Relaxed structures: amorphous Al0.8B0.2O0.91N0.39 on GaN

The learned potential PET-MAD made the insulator by melting and quenching. DFT then relaxed each cell, the stacks only partly.

A periodic stack with two interfaces, and hydrogen caps where the channel is cut (Al48B12Ga120H18N146O60), relaxed in r2SCAN:
404
Lattice="9.5674 5.5237 0 -9.5674 5.5237 0 0 0 47.2364" pbc="T T T"
Ga -1.64 8.277 0.001
Ga -6.374 5.405 0.079
Ga -3.187 5.563 0.073
Ga -4.787 8.259 0.24
Ga -0.008 5.536 0.272
N 1.517 10.079 0.532
N 0.052 1.877 0.614
N 4.751 4.647 0.589
N 1.639 4.652 0.581
N 3.222 7.417 0.597
N -3.086 1.788 0.692
N -4.742 4.582 0.68
N -1.593 4.586 0.67
N -6.393 7.296 0.7
N -3.181 7.358 0.75
N -0.06 7.37 0.699
N -1.598 10.091 0.656
Ga 1.569 10.12 2.541
Ga -3.171 1.833 2.602
Ga 0.002 1.844 2.557
Ga -4.778 4.596 2.608
Ga -1.605 4.588 2.626
Ga 1.619 4.603 2.591
Ga 4.78 4.631 2.572
Ga 7.975 4.603 2.582
Ga -6.389 7.351 2.627
Ga -0.011 7.384 2.636
Ga 3.197 7.373 2.554
Ga -3.178 7.361 2.652
N 0 0 3.237
N -4.784 2.762 3.237
N -1.595 2.762 3.237
N 1.595 2.762 3.237
N 4.784 2.762 3.237
N -6.378 5.524 3.237
N -3.189 5.524 3.237
N 0 5.524 3.237
N 3.189 5.524 3.237
N 6.378 5.524 3.237
N -1.595 8.286 3.237
N 1.595 8.286 3.237
Ga 0 0 5.194
Ga -4.784 2.762 5.194
Ga -1.595 2.762 5.194
Ga 1.595 2.762 5.194
Ga 4.784 2.762 5.194
Ga -6.378 5.524 5.194
Ga -3.189 5.524 5.194
Ga 0 5.524 5.194
Ga 3.189 5.524 5.194
Ga 6.378 5.524 5.194
Ga -1.595 8.286 5.194
Ga 1.595 8.286 5.194
N -3.189 1.841 5.835
N 0 1.841 5.835
N 3.189 1.841 5.835
N -7.973 4.603 5.835
N -4.784 4.603 5.835
N -1.595 4.603 5.835
N 1.595 4.603 5.835
N 4.784 4.603 5.835
N 7.973 4.603 5.835
N -3.189 7.365 5.835
N 0 7.365 5.835
N 3.189 7.365 5.835
Ga -3.189 1.841 7.792
Ga 0 1.841 7.792
Ga 3.189 1.841 7.792
Ga -7.973 4.603 7.792
Ga -4.784 4.603 7.792
Ga -1.595 4.603 7.792
Ga 1.595 4.603 7.792
Ga 4.784 4.603 7.792
Ga 7.973 4.603 7.792
Ga -3.189 7.365 7.792
Ga 0 7.365 7.792
Ga 3.189 7.365 7.792
N 0 0 8.432
N -4.784 2.762 8.432
N -1.595 2.762 8.432
N 1.595 2.762 8.432
N 4.784 2.762 8.432
N -6.378 5.524 8.432
N -3.189 5.524 8.432
N 0 5.524 8.432
N 3.189 5.524 8.432
N 6.378 5.524 8.432
N -1.595 8.286 8.432
N 1.595 8.286 8.432
Ga 0 0 10.389
Ga -4.784 2.762 10.389
Ga -1.595 2.762 10.389
Ga 1.595 2.762 10.389
Ga 4.784 2.762 10.389
Ga -6.378 5.524 10.389
Ga -3.189 5.524 10.389
Ga 0 5.524 10.389
Ga 3.189 5.524 10.389
Ga 6.378 5.524 10.389
Ga -1.595 8.286 10.389
Ga 1.595 8.286 10.389
N -3.189 1.841 11.029
N 0 1.841 11.029
N 3.189 1.841 11.029
N -7.973 4.603 11.029
N -4.784 4.603 11.029
N -1.595 4.603 11.029
N 1.595 4.603 11.029
N 4.784 4.603 11.029
N 7.973 4.603 11.029
N -3.189 7.365 11.029
N 0 7.365 11.029
N 3.189 7.365 11.029
H -3.189 1.841 12.049
H 0 1.841 12.049
H 3.189 1.841 12.049
H -7.973 4.603 12.049
H -1.595 4.603 12.049
H 4.784 4.603 12.049
H -3.189 7.365 12.049
H 0 7.365 12.049
H 3.189 7.365 12.049
H -3.189 1.841 16.009
H 0 1.841 16.009
H 3.189 1.841 16.009
H -7.973 4.603 16.009
H -1.595 4.603 16.009
H 4.784 4.603 16.009
H -3.189 7.365 16.009
H 0 7.365 16.009
H 3.189 7.365 16.009
N -3.189 1.841 17.029
N 0 1.841 17.029
N 3.189 1.841 17.029
N -7.973 4.603 17.029
N -4.784 4.603 17.029
N -1.595 4.603 17.029
N 1.595 4.603 17.029
N 4.784 4.603 17.029
N 7.973 4.603 17.029
N -3.189 7.365 17.029
N 0 7.365 17.029
N 3.189 7.365 17.029
Ga 0 0 17.669
Ga -4.784 2.762 17.669
Ga -1.595 2.762 17.669
Ga 1.595 2.762 17.669
Ga 4.784 2.762 17.669
Ga -6.378 5.524 17.669
Ga -3.189 5.524 17.669
Ga 0 5.524 17.669
Ga 3.189 5.524 17.669
Ga 6.378 5.524 17.669
Ga -1.595 8.286 17.669
Ga 1.595 8.286 17.669
N 0 0 19.626
N -4.784 2.762 19.626
N -1.595 2.762 19.626
N 1.595 2.762 19.626
N 4.784 2.762 19.626
N -6.378 5.524 19.626
N -3.189 5.524 19.626
N 0 5.524 19.626
N 3.189 5.524 19.626
N 6.378 5.524 19.626
N -1.595 8.286 19.626
N 1.595 8.286 19.626
Ga -3.189 1.841 20.266
Ga 0 1.841 20.266
Ga 3.189 1.841 20.266
Ga -7.973 4.603 20.266
Ga -4.784 4.603 20.266
Ga -1.595 4.603 20.266
Ga 1.595 4.603 20.266
Ga 4.784 4.603 20.266
Ga 7.973 4.603 20.266
Ga -3.189 7.365 20.266
Ga 0 7.365 20.266
Ga 3.189 7.365 20.266
N -3.189 1.841 22.223
N 0 1.841 22.223
N 3.189 1.841 22.223
N -7.973 4.603 22.223
N -4.784 4.603 22.223
N -1.595 4.603 22.223
N 1.595 4.603 22.223
N 4.784 4.603 22.223
N 7.973 4.603 22.223
N -3.189 7.365 22.223
N 0 7.365 22.223
N 3.189 7.365 22.223
Ga 0 0 22.863
Ga -4.784 2.762 22.863
Ga -1.595 2.762 22.863
Ga 1.595 2.762 22.863
Ga 4.784 2.762 22.863
Ga -6.378 5.524 22.863
Ga -3.189 5.524 22.863
Ga 0 5.524 22.863
Ga 3.189 5.524 22.863
Ga 6.378 5.524 22.863
Ga -1.595 8.286 22.863
Ga 1.595 8.286 22.863
N 0 0 24.82
N -4.784 2.762 24.82
N -1.595 2.762 24.82
N 1.595 2.762 24.82
N 4.784 2.762 24.82
N -6.378 5.524 24.82
N -3.189 5.524 24.82
N 0 5.524 24.82
N 3.189 5.524 24.82
N 6.378 5.524 24.82
N -1.595 8.286 24.82
N 1.595 8.286 24.82
Ga 3.187 1.84 25.447
Ga -1.593 4.597 25.45
Ga 1.597 4.61 25.444
Ga 6.372 7.361 25.439
Ga 0.012 1.838 25.477
Ga -4.788 4.602 25.456
Ga 4.768 4.612 25.477
Ga -3.191 7.384 25.479
Ga -0.004 7.371 25.478
Ga 3.185 7.368 25.463
Ga -1.581 10.128 25.497
Ga 1.593 10.118 25.459
N 1.572 4.629 27.349
N 0.038 1.84 27.439
N -4.789 4.622 27.418
N -1.62 4.575 27.398
N 4.736 4.631 27.407
N -6.41 7.332 27.38
N 6.362 7.342 27.367
N -3.206 7.416 27.445
N -0.036 7.374 27.437
N 3.182 7.418 27.376
N 1.602 10.087 27.395
N -1.541 10.146 27.487
Ga -1.62 2.716 27.993
Ga 1.64 2.831 28.024
Ga -6.41 5.508 27.994
Ga -0.007 5.518 28.011
Ga 6.36 5.507 27.989
Ga -3.192 5.551 27.956
Ga 4.787 8.268 28.038
Ga 4.689 2.77 28.074
Ga -9.465 5.524 28.13
Ga 3.124 5.589 28.136
Ga 1.576 8.243 28.087
Ga -1.599 8.304 28.157
O -1.581 2.194 29.782
O -0.322 5.472 29.847
N 2.514 6.007 29.826
N -4.724 2.767 29.945
N 1.695 3.027 29.948
N 4.469 2.991 29.919
O -6.364 5.338 29.946
O 6.347 5.392 29.877
O -3.242 5.572 29.869
O 1.458 8.495 29.974
N -8.973 5.594 30.119
N -1.678 8.289 30.176
Al 0.119 1.945 30.37
B 3.174 3.27 30.483
Al 6.126 3.682 30.542
Al -4.647 4.574 30.499
Al -1.722 6.323 30.559
Al 3.053 7.549 30.593
Al 1.359 4.888 30.716
B -7.556 5.572 30.732
Al 6.272 7.014 30.703
Al 0.024 9.245 30.78
O 3.017 4.063 31.63
O 4.67 6.581 31.85
O -0.099 2.311 32.05
O 5.773 3.994 32.196
O 0.613 5.25 32.247
N -7.417 5.761 32.167
O 2.886 8.333 32.209
O -2.419 1.597 32.251
N -4.533 4.458 32.283
O -1.698 5.898 32.313
Al 4.301 4.953 32.505
O 0.222 9.217 32.59
B -1.163 1.586 32.733
Al 4.624 8.21 32.716
B -0.34 5.935 32.881
Al -5.718 5.819 33.075
Al 1.065 1.507 33.223
Al 1.946 9.452 33.219
Al -3.225 5.404 33.258
N -4.318 6.847 33.464
Al -3.988 8.563 33.734
O -0.571 0.924 33.755
N -0.089 6.815 33.969
O 2.083 2.541 34.073
Al -0.647 8.568 34.079
N 4.367 4.443 34.354
O -6.538 4.872 34.41
B 1.274 6.758 34.412
N 4.97 7.776 34.439
O -2.362 8.816 34.35
O -2.909 4.177 34.463
O 2.045 5.699 34.616
O 1.904 8.052 34.633
Al 2.502 3.999 34.904
B -3.551 3.152 35.047
Al 5.069 5.94 35.248
Al 3.439 7.975 35.552
N -0.301 9.57 35.643
O 6.71 5.654 35.876
Al -2.147 9.542 35.978
Al -6.197 5.313 36.219
B 0.641 10.306 36.198
O -3.248 2.821 36.36
O 1.793 3.779 36.567
O 4.073 6.623 36.58
O -5.244 6.666 36.599
O -5.721 3.672 36.742
O -7.926 5.395 36.675
Al -2.145 1.481 36.843
O -0.51 1.886 36.847
N -2.592 8.354 37.248
Al 0.359 3.093 37.638
Al -4.171 7.577 37.642
Al 4.934 7.891 37.698
Al 2.673 4.157 38.066
O 6.432 7.024 38.313
Al -1.468 8.871 38.509
N 4.218 3.323 38.581
O 8.188 5.047 38.571
O 1.85 5.716 38.645
O -0.788 4.042 38.778
O 1.494 3.224 39.038
N -4.059 6.438 39.181
O 4.103 7.818 39.191
Al 7.14 6.007 39.524
Al -5.753 7.183 39.622
O -0.34 8.191 39.553
Al 0.653 4.736 39.741
Al 2.862 6.788 39.713
B -3.62 5.351 39.773
O -6.863 5.908 39.799
Al 4.482 4.242 40.217
Al -1.598 3.357 40.29
B 0.569 7.654 40.363
N -3.24 4.246 40.472
O 6.008 5.076 40.608
O 3.276 5.388 40.702
N 1.853 8.209 40.712
Al -7.52 4.675 40.785
O 0.336 6.325 40.781
N -1.859 1.586 40.893
O 4.241 2.671 41.07
N -0.137 3.966 41.337
O -8.921 5.185 41.662
Al -4.347 3.598 41.777
O -6.07 4.244 41.943
Al 6.258 6.298 41.964
Al -0.631 0.717 42.06
Al 2.802 7.97 42.342
B 0.51 3.34 42.382
Al 0.331 5.651 42.437
N 4.791 7.365 42.448
Al -4.874 7.839 42.651
O 0.201 2.125 42.987
O 1.408 4.219 43.06
N 7.518 5.74 43.222
O 1.631 6.803 43.246
O -3.945 4.41 43.364
O -5.86 6.582 43.363
O -3.27 7.745 43.352
O -0.963 5.88 43.538
O 4.325 3.79 43.625
Al -5.748 4.767 43.759
O 3.12 8.625 44.07
Al 2.722 4.257 44.238
Al -2.157 6.747 44.343
Al 4.422 7.374 44.308
B 7.722 5.628 44.603
B 1.905 6.832 44.646
Al 5.98 3.465 44.668
Al 0.076 2.122 44.767
Al -2.932 3.873 44.757
Al -6.221 7.156 44.999
N 3.064 5.938 45.072
N 1.868 2.735 45.288
O -1.262 3.24 45.31
N -0.654 0.512 45.352
O 6.52 5.082 45.356
O -2.034 8.166 45.435
N -4.044 2.625 45.479
O -6.224 5.461 45.471
O -2.887 5.523 45.48
O 1.107 7.436 45.548
O -4.799 8.032 45.662
Ga 9.466 5.548 47.088
Ga 3.204 5.636 47.052
Ga -4.661 2.747 47.206
Ga -1.563 2.746 47.178
Ga 1.662 2.778 47.218
Ga 6.415 5.509 47.221
Ga 1.547 8.204 47.184

A periodic stack with two interfaces, and hydrogen caps where the channel is cut (Al48B12Ga120H18N146O60), relaxed in r2SCAN:
404
Lattice="9.5674 5.5237 0 -9.5674 5.5237 0 0 0 45.9127" pbc="T T T"
Ga -6.371 5.538 0.01
Ga 0.052 5.555 0.021
Ga 1.6 8.291 0.028
Ga 1.577 2.816 0.091
Ga -3.208 5.457 0.056
Ga 3.216 5.544 0.086
N -3.242 7.366 0.495
N -3.174 1.891 0.64
N 3.175 1.853 0.636
N -7.977 4.611 0.616
N -1.566 4.636 0.615
N 4.809 4.555 0.633
N 7.986 4.666 0.613
N -0.062 7.428 0.579
N 0.005 1.879 0.695
N -4.806 4.587 0.665
N 1.617 4.645 0.721
N 3.162 7.378 0.707
Ga -3.202 7.376 2.539
Ga -3.187 1.85 2.576
Ga -0.003 1.845 2.615
Ga 3.194 1.846 2.586
Ga -7.975 4.604 2.581
Ga -4.792 4.591 2.602
Ga -1.587 4.603 2.587
Ga 1.6 4.611 2.632
Ga 4.791 4.589 2.578
Ga 7.974 4.618 2.569
Ga -0.012 7.379 2.563
Ga 3.188 7.369 2.618
N 0 0 3.237
N -4.784 2.762 3.237
N -1.595 2.762 3.237
N 1.595 2.762 3.237
N 4.784 2.762 3.237
N -6.378 5.524 3.237
N -3.189 5.524 3.237
N 0 5.524 3.237
N 3.189 5.524 3.237
N 6.378 5.524 3.237
N -1.595 8.286 3.237
N 1.595 8.286 3.237
Ga 0 0 5.194
Ga -4.784 2.762 5.194
Ga -1.595 2.762 5.194
Ga 1.595 2.762 5.194
Ga 4.784 2.762 5.194
Ga -6.378 5.524 5.194
Ga -3.189 5.524 5.194
Ga 0 5.524 5.194
Ga 3.189 5.524 5.194
Ga 6.378 5.524 5.194
Ga -1.595 8.286 5.194
Ga 1.595 8.286 5.194
N -3.189 1.841 5.835
N 0 1.841 5.835
N 3.189 1.841 5.835
N -7.973 4.603 5.835
N -4.784 4.603 5.835
N -1.595 4.603 5.835
N 1.595 4.603 5.835
N 4.784 4.603 5.835
N 7.973 4.603 5.835
N -3.189 7.365 5.835
N 0 7.365 5.835
N 3.189 7.365 5.835
Ga -3.189 1.841 7.792
Ga 0 1.841 7.792
Ga 3.189 1.841 7.792
Ga -7.973 4.603 7.792
Ga -4.784 4.603 7.792
Ga -1.595 4.603 7.792
Ga 1.595 4.603 7.792
Ga 4.784 4.603 7.792
Ga 7.973 4.603 7.792
Ga -3.189 7.365 7.792
Ga 0 7.365 7.792
Ga 3.189 7.365 7.792
N 0 0 8.432
N -4.784 2.762 8.432
N -1.595 2.762 8.432
N 1.595 2.762 8.432
N 4.784 2.762 8.432
N -6.378 5.524 8.432
N -3.189 5.524 8.432
N 0 5.524 8.432
N 3.189 5.524 8.432
N 6.378 5.524 8.432
N -1.595 8.286 8.432
N 1.595 8.286 8.432
Ga 0 0 10.389
Ga -4.784 2.762 10.389
Ga -1.595 2.762 10.389
Ga 1.595 2.762 10.389
Ga 4.784 2.762 10.389
Ga -6.378 5.524 10.389
Ga -3.189 5.524 10.389
Ga 0 5.524 10.389
Ga 3.189 5.524 10.389
Ga 6.378 5.524 10.389
Ga -1.595 8.286 10.389
Ga 1.595 8.286 10.389
N -3.189 1.841 11.029
N 0 1.841 11.029
N 3.189 1.841 11.029
N -7.973 4.603 11.029
N -4.784 4.603 11.029
N -1.595 4.603 11.029
N 1.595 4.603 11.029
N 4.784 4.603 11.029
N 7.973 4.603 11.029
N -3.189 7.365 11.029
N 0 7.365 11.029
N 3.189 7.365 11.029
H -3.189 1.841 12.049
H 0 1.841 12.049
H 3.189 1.841 12.049
H -7.973 4.603 12.049
H -1.595 4.603 12.049
H 4.784 4.603 12.049
H -3.189 7.365 12.049
H 0 7.365 12.049
H 3.189 7.365 12.049
H -3.189 1.841 16.009
H 0 1.841 16.009
H 3.189 1.841 16.009
H -7.973 4.603 16.009
H -1.595 4.603 16.009
H 4.784 4.603 16.009
H -3.189 7.365 16.009
H 0 7.365 16.009
H 3.189 7.365 16.009
N -3.189 1.841 17.029
N 0 1.841 17.029
N 3.189 1.841 17.029
N -7.973 4.603 17.029
N -4.784 4.603 17.029
N -1.595 4.603 17.029
N 1.595 4.603 17.029
N 4.784 4.603 17.029
N 7.973 4.603 17.029
N -3.189 7.365 17.029
N 0 7.365 17.029
N 3.189 7.365 17.029
Ga 0 0 17.669
Ga -4.784 2.762 17.669
Ga -1.595 2.762 17.669
Ga 1.595 2.762 17.669
Ga 4.784 2.762 17.669
Ga -6.378 5.524 17.669
Ga -3.189 5.524 17.669
Ga 0 5.524 17.669
Ga 3.189 5.524 17.669
Ga 6.378 5.524 17.669
Ga -1.595 8.286 17.669
Ga 1.595 8.286 17.669
N 0 0 19.626
N -4.784 2.762 19.626
N -1.595 2.762 19.626
N 1.595 2.762 19.626
N 4.784 2.762 19.626
N -6.378 5.524 19.626
N -3.189 5.524 19.626
N 0 5.524 19.626
N 3.189 5.524 19.626
N 6.378 5.524 19.626
N -1.595 8.286 19.626
N 1.595 8.286 19.626
Ga -3.189 1.841 20.266
Ga 0 1.841 20.266
Ga 3.189 1.841 20.266
Ga -7.973 4.603 20.266
Ga -4.784 4.603 20.266
Ga -1.595 4.603 20.266
Ga 1.595 4.603 20.266
Ga 4.784 4.603 20.266
Ga 7.973 4.603 20.266
Ga -3.189 7.365 20.266
Ga 0 7.365 20.266
Ga 3.189 7.365 20.266
N -3.189 1.841 22.223
N 0 1.841 22.223
N 3.189 1.841 22.223
N -7.973 4.603 22.223
N -4.784 4.603 22.223
N -1.595 4.603 22.223
N 1.595 4.603 22.223
N 4.784 4.603 22.223
N 7.973 4.603 22.223
N -3.189 7.365 22.223
N 0 7.365 22.223
N 3.189 7.365 22.223
Ga 0 0 22.863
Ga -4.784 2.762 22.863
Ga -1.595 2.762 22.863
Ga 1.595 2.762 22.863
Ga 4.784 2.762 22.863
Ga -6.378 5.524 22.863
Ga -3.189 5.524 22.863
Ga 0 5.524 22.863
Ga 3.189 5.524 22.863
Ga 6.378 5.524 22.863
Ga -1.595 8.286 22.863
Ga 1.595 8.286 22.863
N 0 0 24.82
N -4.784 2.762 24.82
N -1.595 2.762 24.82
N 1.595 2.762 24.82
N 4.784 2.762 24.82
N -6.378 5.524 24.82
N -3.189 5.524 24.82
N 0 5.524 24.82
N 3.189 5.524 24.82
N 6.378 5.524 24.82
N -1.595 8.286 24.82
N 1.595 8.286 24.82
Ga 3.173 1.836 25.44
Ga 0.011 7.349 25.448
Ga -3.193 7.361 25.425
Ga 0.008 1.842 25.482
Ga -4.76 4.609 25.523
Ga -1.595 4.611 25.506
Ga 1.596 4.591 25.468
Ga 4.794 4.602 25.454
Ga 7.964 4.627 25.455
Ga 6.373 7.349 25.488
Ga 3.196 7.369 25.467
Ga 1.581 10.121 25.472
N -3.176 7.408 27.338
N 0.011 1.836 27.439
N 1.624 4.552 27.407
N 4.788 4.561 27.389
N 7.947 4.652 27.392
N -6.427 7.299 27.364
N 0.015 7.302 27.401
N 6.374 7.3 27.448
N 3.217 7.362 27.42
N 1.543 10.076 27.435
N -4.696 4.63 27.528
N -1.575 4.605 27.494
Ga -1.559 8.316 27.849
Ga -4.828 8.219 27.929
Ga -1.613 2.734 28.009
Ga -6.395 5.474 28
Ga 3.207 5.493 27.968
Ga 1.58 8.22 28.049
Ga -4.734 2.745 28.124
Ga 1.619 2.726 28.145
Ga 0.059 5.472 28.124
Ga 9.53 5.519 28.093
Ga 6.332 5.451 28.206
Ga -3.064 5.684 28.236
O -5.114 7.964 29.731
O -1.393 8.597 29.683
O -6.631 5.316 29.845
O -1.626 2.571 29.888
O 3.367 5.337 29.85
O 0.597 5.462 29.91
O 1.729 8.082 29.921
O 9.172 5.722 29.955
N -2.659 6.408 29.977
N 1.595 2.644 30.102
N 4.792 8.121 30.066
N 6.102 5.221 30.188
B -2.272 7.716 30.379
Al -0.087 1.905 30.579
Al 3.098 9.128 30.556
Al 4.618 6.32 30.682
Al 2.047 4.488 30.762
Al 7.907 4.593 30.85
Al -6.403 6.99 30.765
Al -3.083 2.724 30.939
Al 5.172 3.578 30.898
Al 0.781 6.872 31.02
Al -3.355 5.754 31.542
N -2.79 8.496 31.535
O -5.085 6.012 31.717
O 3.611 3.367 31.835
O -2.623 4.18 31.76
O -0.386 7.482 32.08
N 1.872 5.842 32.155
O -0.262 2.167 32.341
N 2.908 9.035 32.304
O 8.755 5.055 32.438
O 4.384 6.484 32.449
O -2.774 1.889 32.523
Al -6.106 5.1 32.936
N -7.319 6.528 32.877
Al -1.846 7.679 32.935
Al 2.84 7.352 32.963
Al -1.616 3.297 33.06
Al 0.444 0.741 33.186
O -2.861 6.262 33.162
Al 3.212 2.539 33.361
O -0.334 4.452 33.574
Al 1.3 4.997 33.648
Al 5.647 6.672 33.676
Al 7.962 4.785 33.993
O 6.25 5.095 34.164
O -5.031 4.765 34.334
O 2.276 3.689 34.381
O -1.915 8.656 34.358
Al -3.364 5.329 34.59
O -5.052 8.03 34.567
O -0.361 0.243 34.839
N -2.283 3.75 34.822
N 2.67 7.61 34.782
O 0.812 6.008 35.065
N 5.432 7.626 35.199
Al 5.904 3.537 35.254
Al -0.808 4.932 35.263
Al -5.573 3.272 35.415
O -2.077 6.189 35.536
B -2.957 2.746 35.597
B 1.848 6.839 35.581
Al 3.284 3.174 35.867
O 4.54 4.461 36.165
B 9.125 5.453 36.363
B -2.013 7.184 36.566
O -3.025 8.089 36.588
O 7.784 5.416 36.78
O -2.409 2.422 36.924
O -0.406 4.461 36.95
N -5.771 4.28 36.951
O 2.059 6.584 36.966
N 2.759 1.882 37.062
N -8.885 5.148 37.11
Al 3.595 5.521 37.22
O 2.406 4.188 37.432
Al -7.056 5.587 37.366
O -3.382 4.756 37.498
N -0.921 7.077 37.486
Al 0.496 5.878 37.689
Al 6.591 6.392 37.657
Al -1.88 3.9 37.752
B -4.641 4.313 37.793
O 4.77 6.65 37.842
B 2.437 2.872 38.011
Al 0.648 10.338 38.931
Al -1.307 7.966 38.989
O -4.74 3.862 39.207
N -7.203 5.407 39.312
O -1.398 3.591 39.443
O -2.694 8.918 39.408
N 2.304 2.844 39.495
N 0.845 5.675 39.546
Al 4.731 7.536 39.454
O 0.295 8.669 39.519
N 6.519 6.541 39.626
O -0.066 0.778 39.728
B 3.831 2.882 39.89
N 4.22 4.283 39.876
Al -5.583 5.269 40.111
Al -1.431 1.82 40.183
Al 2.384 4.661 40.206
Al 6.012 4.74 40.208
Al -0.849 5.163 40.229
O -1.815 6.69 40.24
O 3.144 7.288 40.163
Al 1.379 7.384 40.243
Al 1.625 1.305 40.289
N -5.055 7.206 40.401
Al -3.266 7.688 40.843
O -0.735 2.177 41.781
N 6.452 3.854 41.819
O -5.538 4.897 41.842
O -3.351 3.26 41.892
O 2.272 4.744 42.01
O -0.996 4.825 41.959
N 0.843 7.192 42.043
N 2.015 1.422 42.109
O 1.149 9.601 42.275
O -3.668 6.667 42.4
Al -5.592 6.72 42.486
Al -1.807 3.335 42.572
B 1.152 8.392 42.806
Al -4.611 3.818 42.943
Al -0.47 6.181 42.909
B -2.547 9.376 43.002
Al -7.765 5.419 43.122
Al 0.454 2.072 43.206
Al 2.016 6.236 43.22
Al 3.024 3.844 43.368
B -3.003 6.127 43.423
O 4.249 2.637 43.808
O -1.826 6.615 43.895
B 4.73 6.488 43.982
N 4.563 7.936 44.021
O 0.438 0.49 44.127
O -1.11 2.883 44.112
O -3.535 5.017 44.066
O -6.28 5.495 44.085
N 3.499 5.588 44.087
O 5.949 5.871 44.12
O 1.662 8.063 44.071
O -1.889 9.187 44.088
O 1.599 3.103 44.175
O 0.597 5.623 44.165
Ga 4.702 2.754 45.75
Ga -1.659 8.358 45.802
Ga 0.023 0.072 45.903
Ga -1.563 2.779 45.906
Ga 6.374 5.565 45.887
Ga 4.746 8.281 45.869
